Relaxed structures: P4/mmm Ba2Nb5O9(001) on Fm-3m TiN(100)

5 cells of Ba2Nb5O9(001) on 10 of TiN(100), with [2-10] along [01-2]; the film is strained by +1.6% and +1.6% in the plane and −0.9% along its normal. The learned potential PET-MAD placed the film on the substrate, for up to three pairs of terminations. DFT then relaxed up to 6 Å on each side of the interface, with the rest of the substrate held and the rest of the film rigid, and the same atoms of each slab alone.

The interface (10 Ba, 60 N, 25 Nb, 45 O and 60 Ti atoms), relaxed in r2SCAN+rVV10:
200
Lattice="2.9929 8.9787 0 -8.9787 2.9929 0 0 0 38.4" pbc="T T F"
N -8.977 2.992 7.567
N -5.984 2.992 7.567
N -2.991 2.992 7.567
N 0.001 2.992 7.567
N -5.984 5.985 7.567
N -2.991 5.985 7.567
N 0.001 5.985 7.567
N -5.984 8.978 7.567
N -2.991 8.978 7.567
N 0.001 8.978 7.567
Ti -1.496 1.494 7.749
Ti -7.482 4.487 7.749
Ti -4.489 4.487 7.749
Ti -1.496 4.487 7.749
Ti 1.497 4.487 7.749
Ti -4.489 7.48 7.749
Ti -1.496 7.48 7.749
Ti 1.497 7.48 7.749
Ti -4.489 10.473 7.749
Ti -1.496 10.473 7.749
N -1.497 1.495 9.73
N -7.482 4.488 9.73
N -4.49 4.488 9.73
N -1.497 4.488 9.73
N 1.496 4.488 9.73
N -4.49 7.48 9.73
N -1.497 7.481 9.73
N 1.496 7.481 9.73
N -4.49 10.473 9.73
N -1.497 10.473 9.73
Ti -5.988 2.991 9.75
Ti -2.995 2.991 9.75
Ti -0.002 2.991 9.75
Ti -5.988 5.984 9.75
Ti -2.995 5.984 9.75
Ti -0.002 5.984 9.75
Ti -5.988 8.977 9.75
Ti -2.995 8.977 9.75
Ti -0.002 8.977 9.75
Ti 2.991 8.977 9.75
Ti -1.499 1.496 11.831
Ti -7.485 4.489 11.831
Ti -4.492 4.489 11.831
Ti -1.499 4.489 11.831
Ti 1.494 4.489 11.831
Ti -4.492 7.482 11.831
Ti -1.499 7.482 11.831
Ti 1.494 7.482 11.831
Ti -4.492 10.475 11.831
Ti -1.499 10.475 11.831
N -5.986 2.992 11.86
N -2.993 2.992 11.86
N 0 2.992 11.86
N -5.986 5.984 11.86
N -2.993 5.984 11.86
N 0 5.984 11.86
N -5.986 8.977 11.86
N -2.993 8.977 11.86
N 0 8.977 11.86
N 2.992 8.977 11.86
N -1.496 1.491 13.941
N -7.483 4.485 13.928
N -4.487 4.49 13.947
N -1.501 4.487 13.924
N 1.495 4.489 13.901
N -4.487 7.481 13.927
N -1.503 7.48 13.94
N 1.495 7.485 13.923
N -4.492 10.479 13.945
Ti -5.973 2.989 14.007
Ti -2.999 2.98 14.003
Ti 0.002 2.996 13.971
Ti -5.991 5.988 13.974
Ti -2.995 5.983 13.972
Ti 0.004 5.981 13.968
Ti -5.991 8.973 13.971
Ti -2.992 8.991 14
Ti -0.013 8.982 13.997
N -1.498 10.473 13.971
Ti -5.986 11.969 13.972
N -0.007 2.989 16.044
Ti -7.5 4.447 16.04
Ti -1.541 4.503 16.027
N -0.004 5.99 16.035
Ti -7.479 7.475 15.966
Ti -4.448 7.465 16.037
Ti 1.511 7.525 16.024
N -5.981 8.979 16.044
Ti -1.48 1.479 16.071
N -5.976 2.994 16.115
N -2.993 2.982 16.111
Ti -4.48 4.507 16.08
N -5.985 5.979 16.053
N -2.992 5.985 16.104
Ti -1.514 7.472 16.066
N -2.997 8.988 16.113
N -0.01 8.976 16.11
Ti -4.501 10.484 16.076
Ti -1.495 10.473 16.123
N -5.984 11.969 16.104
Ti 0.025 3.059 18.018
Ti 0.057 5.95 17.999
Ti -6.049 6.025 18.032
Ti -6.036 8.923 18.016
Ti -2.919 2.989 18.118
Ti -5.985 3.059 18.122
N -7.483 4.486 18.139
N -1.494 4.484 18.134
N 1.494 4.489 18.124
N -4.489 7.485 18.13
N 1.489 7.477 18.128
Ti 0.003 8.898 18.127
Ti -3.064 8.974 18.132
N -1.459 1.504 18.206
N -4.508 4.537 18.245
Ti -2.971 5.984 18.201
N -1.489 7.453 18.198
N -4.527 10.456 18.235
Ti -5.986 11.96 18.2
N -4.474 1.495 18.379
O -2.884 5.948 20.507
O -5.897 11.922 20.507
O -3.43 10.004 20.648
O -2.323 1.842 20.682
Nb -0.238 2.042 20.696
O -4.764 3.49 20.671
O -0.465 4.153 20.682
O -7.086 5.357 20.684
Nb -4.972 5.568 20.679
Nb -0.782 6.282 20.698
O 1.331 6.501 20.696
O -5.304 7.708 20.7
O -0.961 8.37 20.657
Nb -5.512 9.827 20.68
Nb -1.382 10.423 20.671
Nb -2.878 5.933 22.628
Nb -5.874 11.918 22.628
Nb -2.273 1.747 22.719
O -6.777 3.226 22.715
Nb -4.679 3.547 22.713
O -2.588 3.847 22.724
Nb -0.475 4.137 22.693
Nb -7.063 5.341 22.694
Nb 1.314 6.522 22.699
Nb -5.279 7.727 22.699
O -3.166 8.018 22.719
Nb -1.074 8.319 22.705
O 1.023 8.634 22.728
Nb -3.487 10.113 22.699
O -7.366 7.426 22.767
Nb -0.185 2.036 24.676
Nb -4.97 5.629 24.675
Nb -0.787 6.233 24.674
Nb -5.566 9.825 24.674
Nb -1.383 10.419 24.678
O -2.276 1.744 24.834
O -4.676 3.538 24.83
O -0.488 4.136 24.827
O -7.069 5.327 24.828
O -2.877 5.932 24.764
O 1.314 6.535 24.833
O -5.266 7.726 24.834
O -1.079 8.323 24.823
O -3.478 10.118 24.818
O -5.868 11.918 24.764
Ba -6.765 3.239 26.653
Ba -2.575 3.838 26.653
Ba -7.363 7.429 26.653
Ba -3.173 8.028 26.653
Ba 1.017 8.626 26.653
O -0.186 2.038 26.805
O -4.975 5.63 26.805
O -0.785 6.228 26.805
O -5.574 9.82 26.805
O -1.384 10.418 26.805
O -2.279 1.742 28.781
Nb -0.18 2.041 28.769
O -4.667 3.535 28.78
O -0.477 4.134 28.78
O -7.068 5.334 28.781
Nb -4.969 5.633 28.769
O -2.878 5.932 28.781
Nb -0.779 6.231 28.769
O 1.312 6.531 28.781
O -5.266 7.726 28.78
O -1.076 8.324 28.78
Nb -5.568 9.823 28.769
O -3.477 10.122 28.781
Nb -1.377 10.421 28.769
O -5.864 11.916 28.78
Ba -6.755 3.241 30.555
Ba -2.565 3.84 30.555
Ba -7.354 7.431 30.555
Ba -3.163 8.03 30.555
Ba 1.027 8.629 30.555
O -0.193 2.032 30.724
O -4.982 5.624 30.724
O -0.792 6.222 30.724
O -5.58 9.814 30.724
O -1.39 10.412 30.724

The strained slab of P4/mmm Ba2Nb5O9(001) alone (10 Ba, 25 Nb and 45 O atoms), relaxed in r2SCAN+rVV10:
80
Lattice="2.9929 8.9787 0 -8.9787 2.9929 0 0 0 24" pbc="T T F"
O -2.268 1.733 6.976
O -4.662 3.528 6.976
O -0.471 4.127 6.976
O -7.057 5.325 6.976
O -2.867 5.924 6.976
O 1.323 6.521 6.976
O -5.26 7.718 6.976
O -1.071 8.317 6.976
O -3.465 10.113 6.976
O -5.859 11.909 6.976
Nb -0.173 2.032 7.079
Nb -4.961 5.623 7.079
Nb -0.771 6.222 7.079
Nb -5.56 9.813 7.079
Nb -1.37 10.412 7.08
Nb -2.267 1.733 9.01
Nb -4.663 3.53 9.01
Nb -0.472 4.127 9.009
Nb -7.057 5.324 9.009
Nb -2.867 5.923 9.01
Nb 1.324 6.521 9.009
Nb -5.261 7.72 9.009
Nb -1.071 8.317 9.01
Nb -3.466 10.113 9.01
Nb -5.86 11.909 9.009
O -6.758 3.229 9.085
O -2.567 3.828 9.086
O -7.356 7.419 9.085
O -3.166 8.018 9.085
O 1.024 8.616 9.086
Nb -0.174 2.032 11.016
Nb -4.963 5.623 11.016
Nb -0.772 6.222 11.016
Nb -5.561 9.813 11.016
Nb -1.371 10.412 11.016
O -2.269 1.733 11.148
O -4.662 3.528 11.148
O -0.472 4.127 11.148
O -7.057 5.324 11.148
O -2.867 5.923 11.148
O 1.323 6.521 11.148
O -5.261 7.718 11.148
O -1.071 8.317 11.148
O -3.466 10.113 11.148
O -5.859 11.908 11.148
Ba -6.755 3.23 12.984
Ba -2.565 3.829 12.984
Ba -7.354 7.421 12.984
Ba -3.164 8.019 12.984
Ba 1.026 8.618 12.984
O -0.177 2.03 13.136
O -4.966 5.621 13.136
O -0.775 6.22 13.136
O -5.564 9.811 13.136
O -1.374 10.41 13.136
O -2.27 1.734 15.112
Nb -0.171 2.032 15.1
O -4.658 3.527 15.112
O -0.468 4.125 15.112
O -7.059 5.325 15.112
Nb -4.959 5.624 15.1
O -2.868 5.924 15.112
Nb -0.769 6.222 15.1
O 1.322 6.522 15.112
O -5.256 7.717 15.112
O -1.066 8.315 15.112
Nb -5.558 9.814 15.1
O -3.467 10.114 15.112
Nb -1.368 10.413 15.1
O -5.855 11.907 15.112
Ba -6.745 3.233 16.886
Ba -2.555 3.831 16.886
Ba -7.344 7.423 16.886
Ba -3.154 8.021 16.886
Ba 1.036 8.62 16.886
O -0.183 2.024 17.055
O -4.972 5.615 17.055
O -0.782 6.214 17.055
O -5.571 9.805 17.055
O -1.381 10.404 17.055

The interface (10 Ba, 60 N, 25 Nb, 45 O and 60 Ti atoms), relaxed in r2SCAN+rVV10:
200
Lattice="2.9929 8.9787 0 -8.9787 2.9929 0 0 0 38.4" pbc="T T F"
N -8.977 2.992 7.4
N -5.984 2.992 7.4
N -2.991 2.992 7.4
N 0.001 2.992 7.4
N -5.984 5.985 7.4
N -2.991 5.985 7.4
N 0.001 5.985 7.4
N -5.984 8.978 7.4
N -2.991 8.978 7.4
N 0.001 8.978 7.4
Ti -1.496 1.494 7.582
Ti -7.482 4.487 7.582
Ti -4.489 4.487 7.582
Ti -1.496 4.487 7.582
Ti 1.497 4.487 7.582
Ti -4.489 7.48 7.582
Ti -1.496 7.48 7.582
Ti 1.497 7.48 7.582
Ti -4.489 10.473 7.582
Ti -1.496 10.473 7.582
N -1.497 1.495 9.563
Ti -5.988 2.991 9.583
Ti -2.995 2.991 9.583
Ti -0.002 2.991 9.583
N -7.482 4.488 9.563
N -4.49 4.488 9.563
N -1.497 4.488 9.563
N 1.496 4.488 9.563
Ti -5.988 5.984 9.583
Ti -2.995 5.984 9.583
Ti -0.002 5.984 9.583
N -4.49 7.48 9.563
N -1.497 7.481 9.563
N 1.496 7.481 9.563
Ti -5.988 8.977 9.583
Ti -2.995 8.977 9.583
Ti -0.002 8.977 9.583
Ti 2.991 8.977 9.583
N -4.49 10.473 9.563
N -1.497 10.473 9.563
Ti -1.499 1.496 11.663
N -5.986 2.992 11.693
N -2.993 2.992 11.693
N 0 2.992 11.693
Ti -7.485 4.489 11.663
Ti -4.492 4.489 11.663
Ti -1.499 4.489 11.663
Ti 1.494 4.489 11.663
N -5.986 5.984 11.693
N -2.993 5.984 11.693
N 0 5.984 11.693
Ti -4.492 7.482 11.663
Ti -1.499 7.482 11.663
Ti 1.494 7.482 11.663
N -5.986 8.977 11.693
N -2.993 8.977 11.693
N 0 8.977 11.693
N 2.992 8.977 11.693
Ti -4.492 10.475 11.663
Ti -1.499 10.475 11.663
N -1.499 1.497 13.731
N 1.493 7.478 13.748
Ti -5.987 2.992 13.815
Ti -2.993 2.996 13.806
Ti 0.001 2.991 13.801
N -7.48 4.488 13.752
N -4.491 4.491 13.771
N -1.498 4.493 13.759
N 1.496 4.489 13.765
Ti -5.985 5.989 13.831
Ti -2.998 5.987 13.834
Ti -0.003 5.985 13.815
N -4.491 7.481 13.784
N -1.502 7.481 13.768
Ti -5.985 8.975 13.826
Ti -2.998 8.974 13.829
Ti -0.006 8.98 13.799
Ti 2.989 8.975 13.794
N -4.491 10.472 13.762
N -1.502 10.476 13.755
Ti -1.501 1.501 15.804
Ti -7.462 4.49 15.848
Ti 1.49 7.464 15.839
N 2.991 8.976 15.848
N -5.987 2.993 15.892
N -2.995 2.998 15.871
N 0.001 2.993 15.86
Ti -4.483 4.508 15.896
Ti -1.502 4.51 15.863
N -5.982 5.986 15.934
N -2.998 5.991 15.945
N -0.005 5.986 15.892
Ti -7.468 7.476 15.878
Ti -4.492 7.475 15.936
Ti -1.523 7.485 15.888
N -5.986 8.972 15.918
N -3.001 8.975 15.928
N -0.007 8.978 15.858
Ti -4.493 10.454 15.871
Ti -1.514 10.477 15.854
Ti -0.03 0.016 17.785
Ti -5.995 2.987 17.849
Ti -2.956 2.96 17.823
Ti -0.019 2.957 17.803
Ti 0.009 5.994 17.849
Ti 0.025 9.007 17.8
Ti -6.028 5.944 17.939
Ti -6.037 9.011 17.907
Ti -2.983 9.029 17.925
N -1.491 1.489 17.966
Ti -2.953 5.966 17.959
N -4.466 1.512 18.083
N -7.513 4.464 18.067
N -4.482 4.466 18.135
N -1.474 4.463 18.098
N 1.472 4.478 18.118
N -1.477 7.504 18.125
N 1.478 7.511 18.05
N -4.516 10.496 18.105
N -4.497 7.488 18.158
O -1.775 1.758 20.983
Ba -4.089 3.488 20.975
Ba 0.128 4.031 20.968
O -6.395 5.346 20.967
O -2.412 5.865 20.964
O 2.029 6.352 20.972
Ba -4.686 7.594 21.014
Ba -0.617 8.184 20.972
O -2.933 9.885 20.973
Ba -5.236 11.687 20.968
Nb -1.699 1.604 22.845
O 0.405 1.911 22.832
O -6.19 3.12 22.817
O -0.204 6.112 22.814
O 1.587 8.515 22.824
O -3.81 1.316 22.888
O -2 3.756 22.902
Nb -6.504 5.22 22.867
O -4.387 5.506 22.945
Nb -2.309 5.794 22.883
Nb 1.892 6.411 22.866
O -6.809 7.313 22.939
O -2.588 7.913 22.934
O -4.987 9.718 22.934
Nb -2.884 9.998 22.883
O -1.693 1.636 24.843
O -6.505 5.197 24.845
O 1.868 6.444 24.846
O -2.272 5.831 24.854
O -2.895 10.032 24.856
Ba -8.287 2.823 24.97
Ba -4.091 3.421 24.965
Ba 0.09 4.017 24.967
Ba -4.696 7.614 24.962
Ba -0.505 8.213 24.97
O -3.798 1.331 26.835
O 0.392 1.93 26.835
O -6.191 3.128 26.834
O -2.001 3.727 26.834
O -4.397 5.521 26.835
O -0.207 6.12 26.835
O -6.79 7.318 26.834
O -2.6 7.917 26.834
O 1.59 8.515 26.834
O -4.995 9.711 26.835
Nb -1.701 1.632 26.962
Nb -6.489 5.224 26.962
Nb -2.299 5.823 26.962
Nb 1.891 6.421 26.962
Nb -2.898 10.013 26.962
O -8.286 2.828 28.896
O -4.096 3.427 28.896
O 0.094 4.026 28.896
O -4.694 7.617 28.896
O -0.504 8.216 28.896
Nb -3.799 1.332 28.992
Nb 0.391 1.93 28.992
Nb -6.187 3.12 28.992
Nb -1.997 3.718 28.992
Nb -4.398 5.522 28.992
Nb -0.208 6.121 28.992
Nb -6.786 7.31 28.992
Nb -2.596 7.908 28.992
Nb 1.595 8.507 28.992
Nb -4.996 9.712 28.992
Nb -1.696 1.641 30.911
Nb -6.484 5.232 30.911
Nb -2.294 5.831 30.911
Nb 1.896 6.429 30.911
Nb -2.893 10.021 30.911
O -3.8 1.333 31.032
O 0.39 1.931 31.032
O -6.193 3.13 31.034
O -2.003 3.728 31.034
O -4.399 5.523 31.032
O -0.208 6.122 31.032
O -6.792 7.32 31.034
O -2.602 7.918 31.034
O 1.588 8.517 31.034
O -4.997 9.713 31.032

The strained slab of P4/mmm Ba2Nb5O9(001) alone (10 Ba, 25 Nb and 45 O atoms), relaxed in r2SCAN+rVV10:
80
Lattice="2.9929 8.9787 0 -8.9787 2.9929 0 0 0 24" pbc="T T F"
O -1.71 1.633 6.964
O -6.501 5.22 6.964
O -2.307 5.825 6.964
O 1.88 6.42 6.964
O -2.909 10.014 6.964
Ba -8.28 2.838 7.074
Ba -4.093 3.433 7.074
Ba 0.098 4.033 7.074
Ba -4.69 7.627 7.074
Ba -0.5 8.221 7.074
O -3.801 1.336 8.883
Nb -1.7 1.637 8.901
O 0.39 1.936 8.884
O -6.19 3.132 8.884
O -2.001 3.731 8.883
Nb -6.489 5.229 8.901
O -4.399 5.527 8.882
Nb -2.299 5.827 8.901
O -0.209 6.125 8.884
Nb 1.891 6.426 8.901
O -6.788 7.321 8.883
O -2.599 7.921 8.883
O 1.591 8.519 8.883
O -4.997 9.717 8.883
Nb -2.897 10.017 8.902
O -1.706 1.636 10.863
O -6.494 5.227 10.863
O -2.305 5.826 10.863
O 1.886 6.424 10.863
O -2.903 10.015 10.863
Ba -8.288 2.832 11.053
Ba -4.098 3.43 11.054
Ba 0.092 4.029 11.053
Ba -4.697 7.62 11.054
Ba -0.507 8.219 11.053
O -3.802 1.333 12.861
O 0.388 1.932 12.861
O -6.195 3.13 12.861
O -2.005 3.729 12.861
O -4.401 5.523 12.861
O -0.211 6.122 12.861
O -6.794 7.32 12.861
O -2.604 7.919 12.861
O 1.586 8.517 12.861
O -4.999 9.713 12.861
Nb -1.705 1.635 12.989
Nb -6.493 5.226 12.989
Nb -2.303 5.825 12.989
Nb 1.887 6.423 12.989
Nb -2.902 10.015 12.989
O -8.29 2.83 14.923
O -4.099 3.429 14.923
O 0.091 4.027 14.923
O -4.698 7.619 14.923
O -0.508 8.218 14.923
Nb -3.803 1.334 15.019
Nb 0.387 1.932 15.019
Nb -6.191 3.122 15.018
Nb -2.001 3.72 15.018
Nb -4.402 5.524 15.019
Nb -0.212 6.123 15.019
Nb -6.79 7.312 15.018
Nb -2.6 7.91 15.018
Nb 1.591 8.509 15.018
Nb -5 9.714 15.019
Nb -1.7 1.643 16.937
Nb -6.488 5.234 16.937
Nb -2.298 5.833 16.937
Nb 1.892 6.431 16.937
Nb -2.897 10.023 16.937
O -3.804 1.335 17.058
O 0.386 1.933 17.058
O -6.197 3.132 17.061
O -2.007 3.73 17.061
O -4.402 5.525 17.058
O -0.212 6.124 17.058
O -6.796 7.322 17.061
O -2.606 7.92 17.061
O 1.585 8.519 17.061
O -5.001 9.715 17.058
